Relaxed structures: C2/m Ni3Sn4(100) on Pna21 CdP2(100)

4 cells of Ni3Sn4(100) on 3 of CdP2(100), with [001] along [001]; the film is strained by +0.3% and −0.6% in the plane and +0.3% along its normal. The learned potential PET-MAD placed the film on the substrate, for up to three pairs of terminations. DFT then relaxed up to 6 Å on each side of the interface, with the rest of the substrate held and the rest of the film rigid, and the same atoms of each slab alone.

The interface (24 Cd, 24 Ni, 48 P and 32 Sn atoms), relaxed in r2SCAN+rVV10:
128
Lattice="5.1701 0 0 0 16.2071 0 0 0 43.2" pbc="T T F"
P 4.522 2.498 6.681
P 4.522 7.901 6.681
P 4.522 13.303 6.681
Cd 2.795 0.645 6.966
Cd 2.795 6.047 6.966
Cd 2.795 11.449 6.966
P 3.411 3.843 7.973
P 3.411 9.245 7.973
P 3.411 14.647 7.973
P 0.71 1.497 8.125
P 0.71 6.899 8.125
P 0.71 12.302 8.125
P 1.788 3.017 9.231
P 1.788 8.42 9.231
P 1.788 13.822 9.231
Cd 0.014 4.845 9.572
Cd 0.014 10.248 9.572
Cd 0.014 15.65 9.572
Cd 2.588 2.16 11.465
Cd 2.588 7.562 11.465
Cd 2.588 12.965 11.465
P 4.375 0.318 11.8
P 4.375 5.72 11.8
P 4.375 11.122 11.8
P 3.357 4.176 12.923
P 3.357 9.579 12.923
P 3.357 14.981 12.923
P 0.772 1.226 13.048
P 0.772 6.628 13.048
P 0.772 12.031 13.048
P 1.79 5.085 14.171
P 1.79 10.487 14.171
P 1.79 15.89 14.171
Cd 0.003 3.242 14.506
Cd 0.003 8.645 14.506
Cd 0.003 14.047 14.506
Cd 2.588 0.541 16.424
Cd 2.588 5.944 16.424
Cd 2.588 11.346 16.424
P 4.375 2.384 16.759
P 4.375 7.786 16.759
P 4.375 13.188 16.759
P 3.357 3.927 17.883
P 3.357 9.33 17.883
P 3.357 14.732 17.883
P 0.772 1.475 18.007
P 0.772 6.877 18.007
P 0.772 12.28 18.007
P 1.79 3.019 19.131
P 1.79 8.421 19.131
P 1.79 13.823 19.131
Cd 0.003 4.861 19.466
Cd 0.003 10.264 19.466
Cd 0.003 15.666 19.466
Cd 2.551 2.122 21.367
Cd 2.557 12.95 21.4
Cd 2.515 7.688 21.467
P 4.329 5.827 21.643
P 4.307 0.272 21.697
P 4.351 11.091 21.696
P 3.366 4.204 22.702
P 0.707 1.205 22.924
P 3.303 14.955 22.856
P 0.704 6.669 22.982
P 3.346 9.654 22.977
P 0.723 11.989 22.951
P 1.741 5.02 23.909
P 1.695 15.874 24.1
P 1.921 10.727 24.293
Cd 5.13 3.192 24.41
Cd 5.151 13.895 24.456
Cd 4.991 8.529 24.64
Ni 2.287 12.407 25.75
Ni 2.092 9.098 25.852
Ni 2.296 0.522 25.968
Ni 2.148 4.696 25.952
Sn 3.299 6.829 26.543
Sn 3.473 2.634 26.692
Sn 3.441 14.639 26.672
Sn 3.727 10.725 26.821
Sn 0.615 12.785 27.639
Sn 0.498 0.601 27.677
Sn 0.432 4.685 27.72
Sn 0.549 8.64 27.763
Ni 3.096 0.594 28.344
Ni 3.034 4.673 28.317
Ni 3.071 8.706 28.396
Ni 3.116 12.741 28.405
Ni 4.585 2.637 29.114
Ni 4.55 6.693 29.059
Ni 4.624 14.759 29.058
Ni 4.633 10.719 29.187
Sn 1.963 2.633 29.607
Sn 1.962 6.654 29.631
Sn 1.989 10.743 29.629
Sn 1.988 14.793 29.623
Sn 4.247 0.595 30.768
Sn 4.234 4.656 30.773
Sn 4.237 8.69 30.803
Sn 4.257 12.769 30.789
Ni 0.454 2.625 31.622
Ni 0.454 6.677 31.622
Ni 0.454 10.729 31.622
Ni 0.454 14.78 31.622
Sn 1.813 0.601 32.498
Sn 1.813 4.653 32.498
Sn 1.813 8.705 32.498
Sn 1.813 12.757 32.498
Sn 4.152 2.627 33.668
Sn 4.152 6.679 33.668
Sn 4.152 10.731 33.668
Sn 4.152 14.783 33.668
Ni 1.536 2.629 34.114
Ni 1.536 6.68 34.114
Ni 1.536 10.732 34.114
Ni 1.536 14.784 34.114
Ni 3.049 0.602 34.855
Ni 3.049 4.653 34.855
Ni 3.049 8.705 34.855
Ni 3.049 12.757 34.855
Sn 0.413 0.602 35.629
Sn 0.413 4.654 35.629
Sn 0.413 8.706 35.629
Sn 0.413 12.757 35.629
Sn 2.616 2.631 36.569
Sn 2.616 6.683 36.569
Sn 2.616 10.735 36.569
Sn 2.616 14.787 36.569

The strained slab of C2/m Ni3Sn4(100) alone (24 Ni and 32 Sn atoms), relaxed in r2SCAN+rVV10:
56
Lattice="5.1701 0 0 0 16.2071 0 0 0 24" pbc="T T F"
Ni 2.295 0.604 6.738
Ni 2.295 4.654 6.737
Ni 2.296 8.708 6.738
Ni 2.296 12.758 6.738
Sn 3.561 2.629 7.333
Sn 3.558 6.68 7.333
Sn 3.561 10.733 7.333
Sn 3.559 14.785 7.333
Sn 0.507 0.602 8.396
Sn 0.507 4.654 8.396
Sn 0.507 8.705 8.395
Sn 0.507 12.757 8.395
Ni 3.087 0.602 9.135
Ni 3.087 4.654 9.135
Ni 3.087 8.705 9.135
Ni 3.087 12.757 9.135
Ni 4.594 2.627 9.765
Ni 4.594 6.679 9.764
Ni 4.594 10.731 9.765
Ni 4.594 14.783 9.765
Sn 1.964 2.628 10.316
Sn 1.964 6.679 10.316
Sn 1.964 10.731 10.315
Sn 1.964 14.783 10.316
Sn 4.265 0.601 11.482
Sn 4.265 4.653 11.482
Sn 4.265 8.705 11.482
Sn 4.265 12.756 11.482
Ni 0.463 2.626 12.319
Ni 0.463 6.678 12.319
Ni 0.463 10.73 12.319
Ni 0.463 14.782 12.319
Sn 1.822 0.602 13.195
Sn 1.822 4.654 13.195
Sn 1.822 8.706 13.195
Sn 1.822 12.758 13.195
Sn 4.161 2.629 14.364
Sn 4.161 6.68 14.364
Sn 4.161 10.732 14.364
Sn 4.161 14.784 14.364
Ni 1.546 2.63 14.81
Ni 1.546 6.681 14.81
Ni 1.546 10.733 14.81
Ni 1.546 14.785 14.81
Ni 3.058 0.603 15.551
Ni 3.058 4.654 15.551
Ni 3.058 8.706 15.551
Ni 3.058 12.758 15.551
Sn 0.422 0.603 16.325
Sn 0.422 4.655 16.325
Sn 0.422 8.707 16.325
Sn 0.422 12.759 16.325
Sn 2.625 2.633 17.266
Sn 2.625 6.684 17.266
Sn 2.625 10.736 17.266
Sn 2.625 14.788 17.266

The interface (24 Cd, 24 Ni, 48 P and 32 Sn atoms), relaxed in r2SCAN+rVV10:
128
Lattice="5.1701 0 0 0 16.2071 0 0 0 43.2" pbc="T T F"
P 4.522 2.498 6.606
P 4.522 7.901 6.606
P 4.522 13.303 6.606
Cd 2.795 0.645 6.892
Cd 2.795 6.047 6.892
Cd 2.795 11.449 6.892
P 3.411 3.843 7.899
P 3.411 9.245 7.899
P 3.411 14.647 7.899
P 0.71 1.497 8.051
P 0.71 6.899 8.051
P 0.71 12.302 8.051
P 1.788 3.017 9.157
P 1.788 8.42 9.157
P 1.788 13.822 9.157
Cd 0.014 4.845 9.497
Cd 0.014 10.248 9.497
Cd 0.014 15.65 9.497
Cd 2.588 2.16 11.39
Cd 2.588 7.562 11.39
Cd 2.588 12.965 11.39
P 4.375 0.318 11.726
P 4.375 5.72 11.726
P 4.375 11.122 11.726
P 3.357 4.176 12.849
P 3.357 9.579 12.849
P 3.357 14.981 12.849
P 0.772 1.226 12.973
P 0.772 6.628 12.973
P 0.772 12.031 12.973
P 1.79 5.085 14.097
P 1.79 10.487 14.097
P 1.79 15.89 14.097
Cd 0.003 3.242 14.432
Cd 0.003 8.645 14.432
Cd 0.003 14.047 14.432
Cd 2.588 0.541 16.35
Cd 2.588 5.944 16.35
Cd 2.588 11.346 16.35
P 4.375 2.384 16.685
P 4.375 7.786 16.685
P 4.375 13.188 16.685
P 3.357 3.927 17.809
P 3.357 9.33 17.809
P 3.357 14.732 17.809
P 0.772 1.475 17.933
P 0.772 6.877 17.933
P 0.772 12.28 17.933
P 1.79 3.019 19.057
P 1.79 8.421 19.057
P 1.79 13.823 19.057
Cd 0.003 4.861 19.392
Cd 0.003 10.264 19.392
Cd 0.003 15.666 19.392
Cd 2.579 2.177 21.284
Cd 2.579 7.522 21.275
Cd 2.565 12.95 21.371
P 4.392 0.386 21.588
P 4.367 5.701 21.633
P 4.399 11.111 21.677
P 3.421 9.475 22.706
P 3.363 15.075 22.747
P 3.386 4.134 22.753
P 0.705 1.39 22.853
P 0.743 6.641 22.894
P 0.789 11.976 23.011
P 1.728 4.987 23.898
P 1.685 10.178 23.861
P 1.824 16.096 23.962
Cd 0.01 14.157 24.364
Cd 4.952 3.288 24.697
Cd 4.896 8.287 24.694
Sn 2.67 1.46 26.039
Sn 2.694 5.808 26.116
Sn 2.677 10.111 26.211
Sn 2.697 13.863 26.261
Ni 0.051 1.683 26.775
Ni 0.06 5.809 26.76
Ni 0.024 9.914 26.866
Ni 0.052 13.874 26.924
Ni 3.752 7.882 27.23
Ni 3.773 3.74 27.303
Ni 3.743 15.901 27.582
Ni 3.737 11.898 27.667
Sn 1.204 3.73 27.772
Sn 1.193 7.859 27.781
Sn 1.158 15.915 27.937
Sn 1.131 11.882 28
Sn 4.014 1.77 29.131
Sn 4.053 5.793 29.082
Sn 4.018 9.802 29.199
Sn 3.997 13.921 29.259
Ni 2.648 3.779 29.903
Ni 2.644 7.789 29.902
Ni 2.62 11.854 30.025
Ni 2.618 15.955 30.009
Sn 1.245 1.767 30.8
Sn 1.268 5.787 30.784
Sn 1.265 9.819 30.819
Sn 1.257 13.906 30.839
Sn 4.162 3.766 31.978
Sn 4.162 7.818 31.978
Sn 4.162 11.87 31.978
Sn 4.162 15.921 31.978
Ni 1.569 3.77 32.492
Ni 1.569 7.822 32.492
Ni 1.569 11.874 32.492
Ni 1.569 15.925 32.492
Ni 0.105 1.742 33.266
Ni 0.105 5.794 33.266
Ni 0.105 9.845 33.266
Ni 0.105 13.897 33.266
Sn 2.678 1.742 33.813
Sn 2.678 5.794 33.813
Sn 2.678 9.845 33.813
Sn 2.678 13.897 33.813
Sn 0.501 3.77 35.022
Sn 0.501 7.821 35.022
Sn 0.501 11.873 35.022
Sn 0.501 15.925 35.022
Ni 4.218 1.744 35.697
Ni 4.218 5.796 35.697
Ni 4.218 9.848 35.697
Ni 4.218 13.9 35.697
Sn 3.016 3.772 36.622
Sn 3.016 7.824 36.622
Sn 3.016 11.875 36.622
Sn 3.016 15.927 36.622

The strained slab of C2/m Ni3Sn4(100) alone (24 Ni and 32 Sn atoms), relaxed in r2SCAN+rVV10:
56
Lattice="5.1701 0 0 0 16.2071 0 0 0 24" pbc="T T F"
Sn 2.749 1.752 6.846
Sn 2.749 5.804 6.847
Sn 2.749 9.856 6.847
Sn 2.749 13.908 6.847
Ni 0.087 1.752 7.502
Ni 0.087 5.804 7.502
Ni 0.087 9.856 7.502
Ni 0.087 13.907 7.502
Ni 3.773 3.778 8.182
Ni 3.773 7.83 8.182
Ni 3.773 11.882 8.182
Ni 3.773 15.933 8.182
Sn 1.193 3.778 8.493
Sn 1.193 7.83 8.493
Sn 1.193 11.882 8.493
Sn 1.193 15.933 8.493
Sn 4.027 1.752 9.829
Sn 4.027 5.804 9.829
Sn 4.027 9.856 9.829
Sn 4.027 13.908 9.829
Ni 2.634 3.778 10.608
Ni 2.634 7.83 10.608
Ni 2.634 11.882 10.608
Ni 2.634 15.934 10.608
Sn 1.259 1.753 11.464
Sn 1.26 5.804 11.464
Sn 1.26 9.856 11.464
Sn 1.26 13.908 11.464
Sn 4.156 3.776 12.629
Sn 4.156 7.828 12.629
Sn 4.156 11.88 12.629
Sn 4.156 15.931 12.629
Ni 1.564 3.78 13.144
Ni 1.564 7.832 13.144
Ni 1.564 11.884 13.144
Ni 1.564 15.935 13.144
Ni 0.099 1.752 13.917
Ni 0.099 5.803 13.917
Ni 0.099 9.855 13.917
Ni 0.099 13.907 13.917
Sn 2.673 1.752 14.464
Sn 2.673 5.804 14.464
Sn 2.673 9.855 14.464
Sn 2.673 13.907 14.464
Sn 0.495 3.78 15.673
Sn 0.495 7.831 15.673
Sn 0.495 11.883 15.673
Sn 0.495 15.935 15.673
Ni 4.212 1.754 16.349
Ni 4.212 5.806 16.349
Ni 4.212 9.858 16.349
Ni 4.212 13.91 16.349
Sn 3.01 3.782 17.273
Sn 3.01 7.833 17.273
Sn 3.01 11.885 17.273
Sn 3.01 15.937 17.273

The interface (24 Cd, 24 Ni, 48 P and 32 Sn atoms), relaxed in r2SCAN+rVV10:
128
Lattice="5.1701 0 0 0 16.2071 0 0 0 43.2" pbc="T T F"
P 4.522 2.498 6.594
P 4.522 7.901 6.594
P 4.522 13.303 6.594
Cd 2.795 0.645 6.879
Cd 2.795 6.047 6.879
Cd 2.795 11.449 6.879
P 3.411 3.843 7.886
P 3.411 9.245 7.886
P 3.411 14.647 7.886
P 0.71 1.497 8.038
P 0.71 6.899 8.038
P 0.71 12.302 8.038
P 1.788 3.017 9.144
P 1.788 8.42 9.144
P 1.788 13.822 9.144
Cd 0.014 4.845 9.485
Cd 0.014 10.248 9.485
Cd 0.014 15.65 9.485
Cd 2.588 2.16 11.378
Cd 2.588 7.562 11.378
Cd 2.588 12.965 11.378
P 4.375 0.318 11.713
P 4.375 5.72 11.713
P 4.375 11.122 11.713
P 3.357 4.176 12.836
P 3.357 9.579 12.836
P 3.357 14.981 12.836
P 0.772 1.226 12.961
P 0.772 6.628 12.961
P 0.772 12.031 12.961
P 1.79 5.085 14.085
P 1.79 10.487 14.085
P 1.79 15.89 14.085
Cd 0.003 3.242 14.42
Cd 0.003 8.645 14.42
Cd 0.003 14.047 14.42
Cd 2.588 0.541 16.337
Cd 2.588 5.944 16.337
Cd 2.588 11.346 16.337
P 4.375 2.384 16.672
P 4.375 7.786 16.672
P 4.375 13.188 16.672
P 3.357 3.927 17.796
P 3.357 9.33 17.796
P 3.357 14.732 17.796
P 0.772 1.475 17.921
P 0.772 6.877 17.921
P 0.772 12.28 17.921
P 1.79 3.019 19.044
P 1.79 8.421 19.044
P 1.79 13.823 19.044
Cd 0.003 4.861 19.379
Cd 0.003 10.264 19.379
Cd 0.003 15.666 19.379
Cd 2.619 7.53 21.23
Cd 2.614 12.919 21.239
Cd 2.524 2.175 21.401
P 4.407 5.738 21.606
P 4.4 11.115 21.594
P 4.404 0.378 21.684
P 3.395 9.524 22.642
P 3.359 14.943 22.626
P 3.399 4.237 22.79
P 0.771 6.74 22.833
P 0.815 11.987 22.852
P 0.764 1.23 23.1
P 1.78 10.331 23.873
P 1.672 15.597 23.88
P 1.88 5.29 24.006
Cd 4.89 13.708 24.437
Cd 5.009 8.58 24.484
Cd 0.052 3.468 24.589
Sn 2.957 6.677 26.029
Sn 2.924 11.005 26.089
Sn 2.905 2.719 26.212
Sn 2.873 15.261 26.163
Ni 4.134 8.868 26.897
Ni 4.12 13.087 26.882
Ni 4.255 4.752 27.012
Ni 4.276 0.839 27.152
Sn 0.492 6.876 27.625
Sn 0.432 10.951 27.597
Sn 0.493 14.968 27.755
Sn 0.512 2.846 27.855
Sn 2.717 4.87 28.935
Sn 2.652 8.932 28.888
Sn 2.67 12.948 28.917
Sn 2.728 0.818 29.045
Ni 0.098 8.915 29.288
Ni 0.1 12.932 29.324
Ni 0.158 4.9 29.423
Ni 0.169 0.795 29.465
Ni 1.61 2.848 30.313
Ni 1.591 6.905 30.254
Ni 1.56 10.935 30.253
Ni 1.6 14.971 30.28
Sn 4.191 6.926 30.708
Sn 4.174 10.919 30.698
Sn 4.204 14.942 30.739
Sn 4.215 2.872 30.773
Sn 1.281 0.811 31.929
Sn 1.281 4.863 31.929
Sn 1.281 8.915 31.929
Sn 1.281 12.967 31.929
Ni 2.663 2.837 32.739
Ni 2.663 6.889 32.739
Ni 2.663 10.941 32.739
Ni 2.663 14.993 32.739
Sn 4.034 0.813 33.58
Sn 4.034 4.864 33.58
Sn 4.034 8.916 33.58
Sn 4.034 12.968 33.58
Sn 1.265 2.841 34.898
Sn 1.265 6.892 34.898
Sn 1.265 10.944 34.898
Sn 1.265 14.996 34.898
Ni 3.823 2.838 35.19
Ni 3.823 6.89 35.19
Ni 3.823 10.942 35.19
Ni 3.823 14.994 35.19
Ni 0.137 0.815 35.871
Ni 0.137 4.866 35.871
Ni 0.137 8.918 35.871
Ni 0.137 12.97 35.871
Sn 2.803 0.814 36.648
Sn 2.803 4.865 36.648
Sn 2.803 8.917 36.648
Sn 2.803 12.969 36.648

The strained slab of C2/m Ni3Sn4(100) alone (24 Ni and 32 Sn atoms), relaxed in r2SCAN+rVV10:
56
Lattice="5.1701 0 0 0 16.2071 0 0 0 24" pbc="T T F"
Sn 3.044 2.834 6.741
Sn 3.045 6.886 6.741
Sn 3.045 10.938 6.741
Sn 3.044 14.989 6.741
Ni 4.244 0.808 7.655
Ni 4.244 4.86 7.655
Ni 4.244 8.912 7.655
Ni 4.244 12.963 7.655
Sn 0.574 2.834 8.338
Sn 0.574 6.886 8.338
Sn 0.574 10.938 8.338
Sn 0.574 14.989 8.338
Sn 2.723 0.808 9.571
Sn 2.723 4.86 9.571
Sn 2.723 8.912 9.571
Sn 2.723 12.963 9.571
Ni 0.163 0.808 10.029
Ni 0.163 4.86 10.029
Ni 0.163 8.912 10.029
Ni 0.163 12.963 10.029
Ni 1.611 2.834 10.893
Ni 1.611 6.886 10.893
Ni 1.611 10.938 10.893
Ni 1.611 14.989 10.893
Sn 4.22 2.834 11.355
Sn 4.22 6.886 11.355
Sn 4.22 10.938 11.355
Sn 4.22 14.989 11.355
Sn 1.299 0.808 12.552
Sn 1.299 4.86 12.552
Sn 1.299 8.912 12.552
Sn 1.299 12.963 12.552
Ni 2.681 2.834 13.362
Ni 2.681 6.886 13.362
Ni 2.681 10.938 13.362
Ni 2.681 14.989 13.362
Sn 4.052 0.809 14.203
Sn 4.052 4.861 14.203
Sn 4.052 8.913 14.203
Sn 4.052 12.964 14.203
Sn 1.283 2.837 15.52
Sn 1.283 6.889 15.52
Sn 1.283 10.941 15.52
Sn 1.283 14.992 15.52
Ni 3.841 2.835 15.812
Ni 3.841 6.887 15.812
Ni 3.841 10.938 15.812
Ni 3.841 14.99 15.812
Ni 0.155 0.811 16.493
Ni 0.155 4.863 16.493
Ni 0.155 8.915 16.493
Ni 0.155 12.966 16.493
Sn 2.821 0.81 17.271
Sn 2.821 4.862 17.271
Sn 2.821 8.914 17.271
Sn 2.821 12.965 17.271
